Relaxed point defects in BeSiN2 (Pna21)

Each is one defect in a periodic cell, named by the atoms that it adds and removes. Nearby atoms may have rearranged, and its site needn't be the most stable one. Unless it was free, the lattice is the bulk crystal's, which may come from another functional.

One Si vacancy (Be32N64Si31, net moment 4 μB), relaxed in r2SCAN:
127
Lattice="0 5.7413 -9.3459 0 0 -18.6918 -9.9415 -5.7413 0" pbc="T T T"
Be -7.856 0.718 -25.714
Be -5.382 2.151 -25.704
Si -2.911 3.589 -25.705
Si -0.432 5.011 -25.706
N -2.88 3.572 -23.958
N -7.868 0.732 -23.914
N -5.391 2.136 -23.931
N -0.4 5.03 -23.945
Be -9.525 -2.153 -23.366
Be -7.04 -0.722 -23.364
Si -4.548 0.718 -23.37
Si -2.066 2.151 -23.373
N -9.514 -2.128 -21.607
N -7.034 -0.737 -21.59
N -4.579 0.701 -21.62
N -2.101 2.166 -21.631
Si -7.878 -2.157 -21.035
Si -5.393 -0.718 -21.033
Be -7.869 0.717 -21.033
Be -2.897 0.719 -21.037
Be -5.383 2.151 -21.032
Be -0.41 2.154 -21.035
Si -2.908 3.584 -21.034
Si -0.42 5.023 -21.035
N -7.85 -2.175 -19.283
N -5.364 -0.701 -19.282
N -7.874 0.73 -19.256
N -2.911 0.734 -19.256
N -5.393 2.134 -19.256
N -0.506 2.34 -19.348
N -2.888 3.573 -19.282
N -0.394 5.049 -19.285
Si -7.026 -3.58 -18.687
Be -9.515 -2.152 -18.681
Be -4.558 -2.143 -18.691
Be -7.043 -0.72 -18.692
Be -2.084 -0.696 -18.669
Si -4.552 0.717 -18.694
Si -2.08 2.143 -18.682
N -7.061 -3.569 -16.946
N -9.52 -2.126 -16.918
N -4.55 -2.134 -16.922
N -7.036 -0.736 -16.919
N -2.072 -0.73 -16.913
N -4.579 0.701 -16.945
N -2.096 2.165 -16.941
N -9.528 -5.004 -16.705
Si -7.88 -2.154 -16.357
Si -5.395 -0.717 -16.358
Be -7.871 0.719 -16.354
Be -5.384 2.151 -16.356
Be -0.416 2.172 -16.37
Si -2.909 3.59 -16.359
Si -0.422 5.029 -16.356
Be -2.899 0.719 -16.348
N -7.847 -2.172 -14.611
N -5.362 -0.701 -14.611
N -7.879 0.735 -14.578
N -2.907 0.735 -14.58
N -5.391 2.135 -14.587
N -0.423 2.141 -14.571
N -2.88 3.571 -14.612
N -0.392 5.043 -14.606
Si -9.519 -5.027 -14.028
Si -7.03 -3.587 -14.018
Be -9.525 -2.151 -14.022
Be -4.558 -2.152 -14.021
Be -7.041 -0.724 -14.022
Be -2.077 -0.721 -14.017
Si -4.549 0.718 -14.021
Si -2.066 2.154 -14.02
N -9.548 -5.039 -12.276
N -7.061 -3.573 -12.27
N -9.516 -2.135 -12.261
N -4.549 -2.138 -12.25
N -7.029 -0.747 -12.263
N -4.578 0.701 -12.273
N -2.093 2.171 -12.272
N -2.065 -0.738 -12.245
Si -7.88 -2.153 -11.688
Si -5.394 -0.72 -11.69
Be -7.865 0.714 -11.687
Be -2.898 0.718 -11.683
Be -5.382 2.155 -11.686
Be -0.408 2.151 -11.689
Si -2.906 3.593 -11.692
Si -0.427 5.019 -11.691
N -7.651 0.689 -9.998
N -0.524 4.846 -9.963
N -7.852 -2.178 -9.937
N -5.352 -0.706 -9.941
N -2.905 0.736 -9.911
N -5.378 2.148 -9.912
N -0.419 2.126 -9.915
N -2.88 3.57 -9.94
Si -4.547 0.721 -9.352
Si -2.058 2.152 -9.351
Si -9.514 -5.025 -9.348
Si -7.035 -3.594 -9.349
Be -9.514 -2.151 -9.332
Be -4.568 -2.155 -9.343
Be -7.064 -0.741 -9.328
Be -2.071 -0.719 -9.35
N -9.547 -5.036 -7.599
N -7.065 -3.573 -7.599
N -9.518 -2.136 -7.571
N -4.55 -2.136 -7.575
N -7.034 -0.74 -7.572
N -2.063 -0.735 -7.574
N -4.579 0.701 -7.603
N -2.091 2.172 -7.602
Si -7.878 -2.152 -7.009
Si -5.393 -0.718 -7.014
Be -2.899 0.719 -7.015
Be -0.411 2.15 -7.01
N -7.848 -2.17 -5.264
N -5.363 -0.702 -5.265
N -2.909 0.735 -5.246
N -0.42 2.131 -5.232
Si -9.518 -5.024 -4.664
Si -7.031 -3.587 -4.678
Be -4.558 -2.151 -4.677
Be -2.076 -0.718 -4.681
N -9.546 -5.04 -2.897
N -7.058 -3.567 -2.937
N -4.548 -2.134 -2.904
N -2.069 -0.731 -2.92
